Relaxed crystal structures

HfSi (Pnma), relaxed in PBE:
{"group": "Pnma", "cell": {"a": 6.905, "b": 3.787, "c": 5.252}, "sites": [["Hf", "4c", 0.1752, 0.25, 0.1259], ["Si", "4c", 0.0436, 0.25, 0.6403]]}

HfBe (Cmcm), relaxed in PBE:
{"group": "Cmcm", "cell": {"a": 3.333, "b": 10.001, "c": 3.747}, "sites": [["Hf", "4c", 0, 0.1511, 0.25], ["Be", "4c", 0, 0.4385, 0.25]]}

HfB (R-3m), relaxed in PBE:
{"group": "R-3m", "cell": {"a": 3.16, "c": 18.494}, "sites": [["Hf", "6c", 0, 0, 0.0926], ["B", "6c", 0, 0, 0.3338]]}

HfB (Cmcm), relaxed in PBE:
{"group": "Cmcm", "cell": {"a": 3.514, "b": 9.176, "c": 3.229}, "sites": [["Hf", "4c", 0, 0.1424, 0.25], ["B", "4c", 0, 0.4445, 0.25]]}

HfB (Pbam), relaxed in PBE:
{"group": "Pbam", "cell": {"a": 9.929, "b": 6.623, "c": 3.2}, "sites": [["Hf", "4g", 0.185, 0.4009, 0], ["Hf", "4h", 0.9366, 0.2339, 0.5], ["B", "4g", 0.0867, 0.0532, 0], ["B", "4h", 0.1746, 0.1062, 0.5]]}

Hf3Si2 (P4/mbm), relaxed in PBE:
{"group": "P4/mbm", "cell": {"a": 7.034, "c": 3.665}, "sites": [["Hf", "2a", 0, 0, 0], ["Hf", "4h", 0.1735, 0.6735, 0.5], ["Si", "4g", 0.3762, 0.8762, 0]]}

HfB (C2/m), relaxed in PBE:
{"group": "C2/m", "cell": {"a": 15.074, "b": 3.206, "c": 6.566, "beta": 97.4}, "sites": [["Hf", "4i", 0.126, 0, 0.6373], ["Hf", "4i", 0.2097, 0, 0.1663], ["Hf", "4i", 0.4597, 0, 0.7493], ["B", "4i", 0.0576, 0, 0.9663], ["B", "4i", 0.6166, 0, 0.9314], ["B", "4i", 0.7201, 0, 0.4633]]}

Hf2BTe (P63/mmc), relaxed in PBE:
{"group": "P6_3/mmc", "cell": {"a": 3.617, "c": 13.284}, "sites": [["Hf", "4f", "1/3", "2/3", 0.0915], ["Te", "2d", "1/3", "2/3", 0.75], ["B", "2a", 0, 0, 0]]}
